Relaxed structures from a DFT study of P on Rh's site at the intrinsic stacking fault on (111) in Rh (Fm-3m)

They can include metastable forms and reference structures, such as a clean host or a free molecule. Learned potentials proposed many of the starting structures, and made any amorphous part.

A guest at one site (PRh131), relaxed in r2SCAN:
132
Lattice="8.0634 -4.6554 0 0 9.3109 0 0 0 24.1441" pbc="T T T"
Rh 4.032 -2.327 -0.002
Rh 5.375 0 -0.002
Rh 6.719 2.328 -0.002
Rh 0.001 4.655 -0.002
Rh 2.687 4.655 -0.002
Rh 5.376 4.655 -0.002
Rh 5.376 -3.103 2.191
Rh 1.344 -0.776 2.192
Rh 4.034 -0.777 2.195
Rh 6.719 -0.776 2.191
Rh 0 1.552 2.192
Rh 2.688 1.552 2.192
Rh 5.376 1.553 2.191
Rh 1.344 3.882 2.195
Rh 4.033 3.879 2.191
Rh 6.717 3.878 2.195
Rh 0.001 6.207 2.191
Rh 2.687 6.207 2.191
Rh 2.689 -1.551 4.384
Rh 5.381 -1.555 4.394
Rh 1.344 0.776 4.392
Rh 4.032 0.775 4.384
Rh 6.72 0.776 4.385
Rh 0.001 3.104 4.384
Rh 2.687 3.104 4.384
Rh 5.37 3.1 4.394
Rh 8.062 3.104 4.384
Rh 1.344 5.438 4.394
Rh 4.032 5.431 4.385
Rh 6.719 5.43 4.384
Rh 6.719 -2.328 6.582
Rh 0.001 0 6.584
Rh 2.687 0 6.584
Rh 5.375 0.002 6.584
Rh 8.062 -0.002 6.584
Rh 1.344 2.327 6.584
Rh 4.032 2.328 6.582
Rh 6.722 2.327 6.584
Rh 2.689 4.654 6.584
Rh 5.376 4.658 6.584
Rh 1.344 6.983 6.582
Rh 4.03 6.983 6.584
Rh 5.377 -3.1 8.779
Rh 1.344 -0.759 8.785
Rh 4.033 -0.777 8.766
Rh 6.717 -0.778 8.779
Rh 0.015 1.543 8.785
Rh 2.673 1.543 8.785
Rh 5.375 1.555 8.779
Rh 1.344 3.881 8.766
Rh 4.034 3.877 8.779
Rh 6.718 3.879 8.766
Rh 0.003 6.206 8.779
Rh 2.684 6.206 8.779
Rh 6.749 -3.889 10.954
Rh 5.378 -1.553 10.965
Rh 2.681 -1.521 10.954
Rh 4.002 0.766 10.954
Rh 6.72 0.776 10.967
Rh 0.023 3.083 10.954
Rh 2.664 3.083 10.954
Rh 5.373 3.102 10.965
Rh 1.344 5.434 10.965
Rh 4.032 5.431 10.967
Rh 0.006 7.79 10.954
P 1.344 0.776 11.218
Rh 8.062 -3.103 13.144
Rh 2.689 1.553 13.144
Rh 1.344 8.533 13.144
Rh 5.38 -3.103 13.171
Rh 4.045 -0.783 13.179
Rh 6.722 -0.78 13.171
Rh 5.371 1.552 13.171
Rh 1.344 3.894 13.179
Rh 4.03 3.876 13.171
Rh 6.707 3.872 13.179
Rh 0.002 6.211 13.171
Rh 2.685 6.211 13.171
Rh 5.379 -1.554 15.367
Rh 2.689 -1.548 15.363
Rh 1.344 0.776 15.367
Rh 4.029 0.772 15.363
Rh 6.72 0.776 15.361
Rh 0.004 3.103 15.363
Rh 2.683 3.103 15.363
Rh 5.372 3.102 15.367
Rh 8.062 3.108 15.363
Rh 1.344 5.435 15.367
Rh 4.032 5.431 15.361
Rh 6.722 5.428 15.363
Rh 4.031 -2.327 17.554
Rh 6.719 -2.327 17.554
Rh 0 0 17.554
Rh 2.688 0 17.554
Rh 5.375 0 17.554
Rh 1.344 2.328 17.554
Rh 4.032 2.328 17.554
Rh 6.72 2.328 17.554
Rh 0 4.655 17.554
Rh 2.688 4.655 17.554
Rh 5.376 4.656 17.554
Rh 1.344 6.983 17.554
Rh 5.375 -3.103 19.751
Rh 1.344 -0.776 19.753
Rh 4.032 -0.776 19.752
Rh 6.719 -0.775 19.751
Rh 0 1.552 19.753
Rh 2.688 1.552 19.753
Rh 5.377 1.552 19.751
Rh 1.344 3.88 19.752
Rh 4.032 3.88 19.751
Rh 6.719 3.879 19.752
Rh 0 6.206 19.751
Rh 2.688 6.206 19.751
Rh 6.719 -3.879 21.946
Rh 2.688 -1.552 21.946
Rh 5.375 -1.551 21.948
Rh 1.344 0.776 21.95
Rh 4.032 0.776 21.946
Rh 6.72 0.776 21.947
Rh 0 3.104 21.946
Rh 2.688 3.104 21.946
Rh 5.377 3.104 21.948
Rh 1.344 5.43 21.948
Rh 4.032 5.431 21.947
Rh 0 7.759 21.946
Rh 6.719 -2.328 24.141
Rh 0 0 24.141
Rh 2.688 0 24.141
Rh 1.344 2.328 24.141
Rh 4.032 2.328 24.141
Rh 1.344 6.983 24.141

A guest at one site (PRh131), relaxed in r2SCAN:
132
Lattice="8.0634 -4.6554 0 0 9.3109 0 0 0 24.1441" pbc="T T T"
Rh 4.031 -2.328 -0.002
Rh 6.72 -2.327 -0.002
Rh 2.688 0 -0.002
Rh 5.377 -0.001 -0.001
Rh 1.344 2.328 -0.002
Rh 4.031 2.328 -0.002
Rh 6.719 2.329 -0.002
Rh -0.001 4.655 -0.002
Rh 2.688 4.657 -0.001
Rh 5.376 4.655 -0.002
Rh 8.062 4.654 -0.001
Rh 1.345 6.983 -0.002
Rh 5.376 -3.104 2.192
Rh 8.062 -3.105 2.188
Rh 4.033 -0.776 2.188
Rh 6.726 -0.779 2.201
Rh 2.688 1.552 2.192
Rh 5.377 1.551 2.188
Rh 1.344 3.881 2.188
Rh 4.031 3.881 2.188
Rh 6.714 3.876 2.201
Rh 0 6.207 2.192
Rh 2.688 6.214 2.201
Rh 1.342 8.534 2.188
Rh 6.722 -3.876 4.387
Rh 5.371 -1.551 4.387
Rh 2.688 -1.55 4.386
Rh 1.346 0.777 4.381
Rh 4.029 0.777 4.381
Rh 6.717 0.779 4.387
Rh 0.002 3.103 4.386
Rh 2.688 3.101 4.381
Rh 5.374 3.103 4.386
Rh 1.342 5.428 4.387
Rh 4.033 5.428 4.387
Rh 0.004 7.759 4.387
Rh 6.717 -2.324 6.587
Rh 0 0 6.578
Rh 2.688 0.014 6.585
Rh 5.376 0 6.578
Rh 8.059 0 6.587
Rh 1.356 2.321 6.585
Rh 4.02 2.321 6.585
Rh 6.722 2.332 6.587
Rh 2.688 4.656 6.578
Rh 5.38 4.655 6.587
Rh 1.346 6.979 6.587
Rh 4.029 6.979 6.587
Rh 5.376 -3.104 8.777
Rh 6.719 -0.776 8.776
Rh 1.362 -0.75 8.763
Rh 4.013 -0.75 8.763
Rh 0.032 1.555 8.763
Rh 5.344 1.555 8.763
Rh 1.357 3.85 8.763
Rh 4.018 3.85 8.763
Rh 6.72 3.88 8.776
Rh 0 6.207 8.777
Rh 2.688 6.207 8.776
P 2.688 1.552 9.019
Rh 1.347 0.778 10.94
Rh 4.028 0.778 10.94
Rh 2.688 3.1 10.94
Rh 6.722 -3.881 10.962
Rh 5.376 -1.548 10.962
Rh 8.054 -1.547 10.966
Rh 6.717 0.774 10.962
Rh 5.385 3.109 10.966
Rh 1.347 5.43 10.962
Rh 4.029 5.43 10.962
Rh 2.688 7.749 10.966
Rh 0 7.762 10.962
Rh 5.376 -3.104 13.172
Rh 1.345 -0.775 13.174
Rh 4.03 -0.775 13.174
Rh 6.718 -0.775 13.178
Rh 0.001 1.553 13.174
Rh 2.688 1.552 13.176
Rh 5.374 1.553 13.174
Rh 1.344 3.878 13.174
Rh 4.032 3.878 13.174
Rh 6.721 3.881 13.178
Rh 0 6.207 13.172
Rh 2.688 6.205 13.178
Rh 6.72 -3.878 15.362
Rh 5.374 -1.552 15.362
Rh 8.063 -1.551 15.37
Rh 1.344 0.776 15.362
Rh 4.032 0.776 15.362
Rh 6.719 0.778 15.362
Rh 2.688 3.104 15.362
Rh 5.377 3.104 15.37
Rh 1.343 5.43 15.362
Rh 4.033 5.43 15.362
Rh 0.002 7.759 15.362
Rh 2.688 7.758 15.37
Rh 4.032 -2.327 17.555
Rh 6.72 -2.328 17.555
Rh 0.001 0 17.554
Rh 2.688 0.001 17.556
Rh 5.375 0 17.554
Rh 1.345 2.327 17.556
Rh 4.031 2.327 17.556
Rh 6.719 2.327 17.555
Rh 0 4.655 17.555
Rh 2.688 4.655 17.554
Rh 5.375 4.655 17.555
Rh 1.344 6.984 17.555
Rh 5.376 -3.104 19.752
Rh 8.063 -3.103 19.753
Rh 4.032 -0.777 19.753
Rh 6.719 -0.776 19.754
Rh 2.688 1.552 19.754
Rh 5.376 1.552 19.753
Rh 1.343 3.88 19.753
Rh 4.033 3.88 19.753
Rh 6.72 3.88 19.754
Rh 0 6.207 19.752
Rh 2.688 6.207 19.754
Rh 1.344 8.534 19.753
Rh 6.72 -3.879 21.948
Rh 2.688 -1.552 21.948
Rh 5.375 -1.551 21.948
Rh 1.344 0.776 21.946
Rh 4.032 0.776 21.946
Rh 6.719 0.776 21.948
Rh 0 3.104 21.948
Rh 2.688 3.103 21.946
Rh 5.376 3.104 21.948
Rh 1.344 5.431 21.948
Rh 4.031 5.431 21.948
Rh 0 7.76 21.948

A guest at one site (PRh131), relaxed in r2SCAN:
132
Lattice="8.0634 -4.6554 0 0 9.3109 0 0 0 24.1441" pbc="T T T"
Rh 4.037 -2.331 0.007
Rh 0 0 0.001
Rh 5.376 0 -0.002
Rh 4.026 2.325 0.007
Rh 0 4.662 0.007
Rh 2.688 4.655 -0.002
Rh 5.378 -3.105 2.194
Rh 1.342 -0.775 2.189
Rh 4.029 -0.772 2.194
Rh 6.717 -0.78 2.194
Rh 0 1.549 2.189
Rh 2.686 1.551 2.194
Rh 5.38 1.552 2.194
Rh 1.346 3.876 2.194
Rh 4.034 3.883 2.194
Rh 6.722 3.881 2.189
Rh 0 6.21 2.194
Rh 2.683 6.207 2.194
Rh 6.734 -3.888 4.394
Rh 2.689 -1.552 4.382
Rh 5.37 -1.553 4.39
Rh 1.33 0.768 4.394
Rh 4.033 0.781 4.39
Rh 6.723 0.772 4.39
Rh 0 3.105 4.382
Rh 2.693 3.102 4.39
Rh 5.375 3.103 4.382
Rh 1.34 5.427 4.39
Rh 4.03 5.437 4.39
Rh 0 7.775 4.394
Rh 6.732 -2.354 6.576
Rh 4.029 -2.326 6.582
Rh 2.659 0.002 6.576
Rh 5.376 0 6.583
Rh 1.331 2.302 6.576
Rh 4.034 2.329 6.582
Rh 6.736 2.351 6.576
Rh 0 4.652 6.582
Rh 2.688 4.655 6.583
Rh 5.404 4.658 6.576
Rh 1.328 7.007 6.576
P 0 0 6.747
Rh 5.367 -3.099 8.772
Rh 1.332 -0.769 8.755
Rh 4.031 -0.78 8.771
Rh 6.723 -0.774 8.771
Rh 0 1.538 8.755
Rh 2.696 1.557 8.772
Rh 5.372 1.554 8.771
Rh 1.34 3.881 8.771
Rh 4.032 3.875 8.771
Rh 6.731 3.886 8.755
Rh 0 6.198 8.772
Rh 2.691 6.21 8.771
Rh 6.721 -3.88 10.964
Rh 2.689 -1.553 10.972
Rh 5.378 -1.552 10.961
Rh 1.342 0.775 10.964
Rh 4.03 0.774 10.961
Rh 6.719 0.778 10.961
Rh 0 3.105 10.972
Rh 2.686 3.103 10.961
Rh 5.374 3.103 10.972
Rh 1.345 5.433 10.961
Rh 4.033 5.43 10.961
Rh 0 7.761 10.964
Rh 5.374 -3.102 13.175
Rh 1.345 -0.777 13.173
Rh 4.03 -0.777 13.174
Rh 6.721 -0.777 13.174
Rh 0 1.553 13.173
Rh 2.69 1.553 13.175
Rh 5.376 1.554 13.174
Rh 1.342 3.879 13.174
Rh 4.033 3.879 13.174
Rh 6.718 3.879 13.173
Rh 0 6.205 13.175
Rh 2.688 6.209 13.174
Rh 6.72 -3.88 15.364
Rh 2.689 -1.552 15.364
Rh 5.376 -1.552 15.364
Rh 1.344 0.776 15.364
Rh 4.032 0.776 15.364
Rh 6.719 0.776 15.364
Rh 0 3.104 15.364
Rh 2.688 3.104 15.364
Rh 5.375 3.103 15.364
Rh 1.344 5.431 15.364
Rh 4.032 5.431 15.364
Rh 0 7.759 15.364
Rh 4.032 -2.328 17.557
Rh 6.72 -2.328 17.556
Rh 0 0 17.557
Rh 2.687 0 17.556
Rh 5.376 0 17.556
Rh 1.344 2.327 17.556
Rh 4.032 2.328 17.557
Rh 6.72 2.328 17.556
Rh 0 4.655 17.557
Rh 2.688 4.655 17.556
Rh 5.376 4.656 17.556
Rh 1.343 6.984 17.556
Rh 5.375 -3.103 19.754
Rh 1.344 -0.776 19.752
Rh 4.032 -0.776 19.755
Rh 6.72 -0.776 19.755
Rh 0 1.552 19.752
Rh 2.688 1.552 19.754
Rh 5.375 1.552 19.755
Rh 1.344 3.88 19.755
Rh 4.032 3.879 19.755
Rh 6.719 3.879 19.752
Rh 0 6.207 19.754
Rh 2.688 6.207 19.755
Rh 6.72 -3.88 21.948
Rh 5.375 -1.552 21.949
Rh 1.343 0.775 21.948
Rh 4.032 0.777 21.949
Rh 6.72 0.775 21.949
Rh 2.689 3.103 21.949
Rh 1.343 5.431 21.949
Rh 4.032 5.432 21.949
Rh 0 7.76 21.948
Rh 2.689 -1.552 21.95
Rh 0 3.104 21.95
Rh 5.375 3.103 21.95
Rh 6.72 -2.326 24.14
Rh 2.689 -0.001 24.14
Rh 1.344 2.329 24.14
Rh 6.718 2.327 24.14
Rh 5.375 4.655 24.14
Rh 1.345 6.983 24.14

A guest at one site (PRh131), relaxed in r2SCAN:
132
Lattice="8.0634 -4.6554 0 0 9.3109 0 0 0 24.1441" pbc="T T T"
Rh 6.72 -2.324 0.003
Rh 2.688 0.011 0.016
Rh 5.383 -0.005 0.001
Rh 8.06 -0.002 0.003
Rh 1.353 2.322 0.016
Rh 4.023 2.322 0.016
Rh 6.72 2.332 0.003
Rh 2.688 4.665 0.001
Rh 5.379 4.653 0.003
Rh 8.056 4.651 0.001
Rh 1.347 6.981 0.003
Rh 4.028 6.981 0.003
P 2.688 1.552 2.027
Rh 5.376 -3.104 2.193
Rh 6.722 -0.777 2.194
Rh 1.357 -0.749 2.2
Rh 4.018 -0.749 2.2
Rh 0.03 1.55 2.2
Rh 5.346 1.55 2.2
Rh 1.361 3.854 2.2
Rh 4.015 3.854 2.2
Rh 6.717 3.878 2.194
Rh 0 6.207 2.193
Rh 2.688 6.21 2.194
Rh 5.381 -1.551 4.383
Rh 8.063 -1.551 4.391
Rh 1.358 0.784 4.379
Rh 4.017 0.784 4.379
Rh 6.721 0.771 4.383
Rh 2.688 3.087 4.379
Rh 5.376 3.104 4.391
Rh 8.058 3.105 4.383
Rh 1.348 5.435 4.383
Rh 4.028 5.435 4.383
Rh 6.718 5.426 4.383
Rh 2.688 7.758 4.391
Rh 4.034 -2.323 6.582
Rh 6.722 -2.332 6.582
Rh 0.002 0.001 6.583
Rh 2.688 0.003 6.587
Rh 5.374 0.001 6.583
Rh 1.346 2.326 6.587
Rh 4.03 2.326 6.587
Rh 6.717 2.323 6.582
Rh 0.005 4.655 6.582
Rh 2.688 4.653 6.583
Rh 5.37 4.655 6.582
Rh 1.342 6.988 6.582
Rh 5.376 -3.104 8.775
Rh 8.062 -3.102 8.778
Rh 4.031 -0.778 8.778
Rh 6.715 -0.773 8.767
Rh 2.688 1.552 8.773
Rh 5.377 1.553 8.778
Rh 1.342 3.88 8.778
Rh 4.033 3.88 8.778
Rh 6.724 3.882 8.767
Rh 0 6.207 8.775
Rh 2.688 6.202 8.767
Rh 1.344 8.533 8.778
Rh 6.72 -3.88 10.966
Rh 2.688 -1.552 10.963
Rh 5.376 -1.551 10.966
Rh 1.344 0.776 10.964
Rh 4.031 0.776 10.964
Rh 6.719 0.776 10.966
Rh 0 3.104 10.963
Rh 2.688 3.103 10.964
Rh 5.376 3.104 10.963
Rh 1.344 5.431 10.966
Rh 4.031 5.431 10.966
Rh 0 7.76 10.966
Rh 5.376 -3.104 13.174
Rh 1.344 -0.776 13.177
Rh 4.032 -0.776 13.177
Rh 6.719 -0.776 13.177
Rh 0 1.552 13.177
Rh 2.688 1.552 13.173
Rh 5.375 1.552 13.177
Rh 1.344 3.879 13.177
Rh 4.032 3.879 13.177
Rh 6.72 3.88 13.177
Rh 0 6.207 13.174
Rh 2.688 6.207 13.177
Rh 6.719 -3.88 15.367
Rh 2.688 -1.551 15.366
Rh 5.376 -1.552 15.367
Rh 1.344 0.776 15.366
Rh 4.032 0.776 15.366
Rh 6.72 0.776 15.367
Rh 0 3.103 15.366
Rh 2.688 3.104 15.366
Rh 5.375 3.103 15.366
Rh 1.344 5.432 15.367
Rh 4.032 5.432 15.367
Rh 0 7.759 15.367
Rh 4.031 -2.328 17.557
Rh 6.72 -2.328 17.557
Rh 2.688 0 17.559
Rh 5.376 0 17.562
Rh 1.344 2.328 17.559
Rh 4.031 2.328 17.559
Rh 6.719 2.328 17.557
Rh 0 4.655 17.557
Rh 2.688 4.656 17.562
Rh 5.376 4.655 17.557
Rh 8.063 4.655 17.562
Rh 1.344 6.983 17.557
Rh 5.376 -3.104 19.755
Rh 1.344 -0.776 19.755
Rh 4.032 -0.776 19.755
Rh 6.721 -0.777 19.758
Rh -0.001 1.552 19.755
Rh 2.688 1.552 19.759
Rh 5.376 1.552 19.755
Rh 1.344 3.88 19.755
Rh 4.032 3.88 19.755
Rh 6.718 3.879 19.758
Rh 0 6.207 19.755
Rh 2.688 6.209 19.758
Rh 8.06 -1.55 21.942
Rh 5.379 3.106 21.942
Rh 2.688 7.755 21.942
Rh 6.723 -3.876 21.953
Rh 5.371 -1.551 21.953
Rh 1.346 0.777 21.95
Rh 4.029 0.777 21.95
Rh 6.717 0.779 21.953
Rh 2.688 3.101 21.95
Rh 1.342 5.427 21.953
Rh 4.033 5.427 21.953
Rh 0.004 7.76 21.953

A guest at one site (PRh131), relaxed in r2SCAN:
132
Lattice="8.0634 -4.6554 0 0 9.3109 0 0 0 24.1441" pbc="T T T"
Rh 6.733 -2.351 -0.002
Rh 4.032 -2.328 -0.002
P 0 0 -0.002
Rh 2.661 0 -0.002
Rh 5.376 0 -0.002
Rh 1.331 2.305 -0.002
Rh 4.032 2.328 -0.002
Rh 6.733 2.351 -0.002
Rh 0 4.655 -0.002
Rh 2.688 4.655 -0.002
Rh 5.402 4.655 -0.002
Rh 1.331 7.006 -0.002
Rh 5.372 -3.101 2.193
Rh 1.33 -0.768 2.175
Rh 4.032 -0.781 2.188
Rh 6.723 -0.773 2.188
Rh 0 1.536 2.175
Rh 2.692 1.554 2.193
Rh 5.371 1.554 2.188
Rh 1.34 3.882 2.188
Rh 4.031 3.875 2.188
Rh 6.734 3.888 2.175
Rh 0 6.203 2.193
Rh 2.692 6.209 2.188
Rh 6.722 -3.881 4.385
Rh 2.689 -1.553 4.386
Rh 5.38 -1.552 4.383
Rh 1.341 0.774 4.385
Rh 4.029 0.772 4.383
Rh 6.718 0.78 4.383
Rh 0 3.105 4.386
Rh 2.683 3.103 4.383
Rh 5.374 3.103 4.386
Rh 1.346 5.436 4.383
Rh 4.035 5.427 4.383
Rh 0 7.762 4.385
Rh 4.028 -2.325 6.576
Rh 6.719 -2.328 6.584
Rh 0 0 6.578
Rh 2.688 0 6.584
Rh 5.376 0 6.583
Rh 1.344 2.328 6.584
Rh 4.036 2.33 6.576
Rh 6.72 2.327 6.584
Rh 0 4.651 6.576
Rh 2.688 4.655 6.583
Rh 5.376 4.656 6.584
Rh 1.344 6.983 6.584
Rh 5.373 -3.102 8.771
Rh 1.343 -0.776 8.774
Rh 4.032 -0.776 8.775
Rh 6.72 -0.776 8.775
Rh 0 1.551 8.774
Rh 2.691 1.553 8.771
Rh 5.375 1.552 8.775
Rh 1.344 3.88 8.775
Rh 4.032 3.879 8.775
Rh 6.72 3.88 8.774
Rh 0 6.204 8.771
Rh 2.688 6.207 8.775
Rh 6.72 -3.88 10.965
Rh 2.687 -1.551 10.965
Rh 5.375 -1.553 10.964
Rh 1.344 0.776 10.965
Rh 4.031 0.777 10.964
Rh 6.72 0.776 10.964
Rh 0 3.103 10.965
Rh 2.688 3.103 10.964
Rh 5.376 3.104 10.965
Rh 1.343 5.432 10.964
Rh 4.032 5.432 10.964
Rh 0 7.759 10.965
Rh 5.376 -3.104 13.176
Rh 1.344 -0.776 13.176
Rh 4.031 -0.777 13.177
Rh 6.72 -0.776 13.177
Rh 0 1.552 13.176
Rh 2.687 1.551 13.176
Rh 5.375 1.553 13.177
Rh 1.343 3.879 13.177
Rh 4.032 3.879 13.177
Rh 6.72 3.88 13.176
Rh 0 6.208 13.176
Rh 2.688 6.208 13.177
Rh 6.72 -3.88 15.367
Rh 2.691 -1.553 15.37
Rh 5.375 -1.552 15.366
Rh 1.343 0.776 15.367
Rh 4.032 0.776 15.366
Rh 6.72 0.776 15.366
Rh 0 3.107 15.37
Rh 2.688 3.104 15.366
Rh 5.373 3.102 15.37
Rh 1.344 5.431 15.366
Rh 4.032 5.432 15.366
Rh 0 7.76 15.367
Rh 4.036 -2.33 17.565
Rh 6.72 -2.327 17.557
Rh 0 0 17.562
Rh 2.688 0 17.557
Rh 5.376 0 17.558
Rh 1.344 2.328 17.557
Rh 4.028 2.325 17.565
Rh 6.719 2.328 17.557
Rh 0 4.66 17.565
Rh 2.688 4.655 17.558
Rh 5.376 4.655 17.557
Rh 1.344 6.983 17.557
Rh 5.374 -3.103 19.754
Rh 1.341 -0.774 19.756
Rh 4.029 -0.772 19.758
Rh 6.718 -0.78 19.758
Rh 0 1.549 19.756
Rh 2.689 1.553 19.754
Rh 5.38 1.552 19.758
Rh 1.346 3.875 19.758
Rh 4.035 3.883 19.758
Rh 6.722 3.881 19.756
Rh 0 6.206 19.754
Rh 2.683 6.208 19.758
Rh 2.692 -1.554 21.948
Rh 0 3.108 21.948
Rh 5.372 3.101 21.948
Rh 6.734 -3.888 21.966
Rh 5.371 -1.554 21.953
Rh 1.33 0.768 21.966
Rh 4.032 0.781 21.953
Rh 6.723 0.773 21.953
Rh 2.692 3.102 21.953
Rh 1.34 5.429 21.953
Rh 4.031 5.436 21.953
Rh 0 7.775 21.966
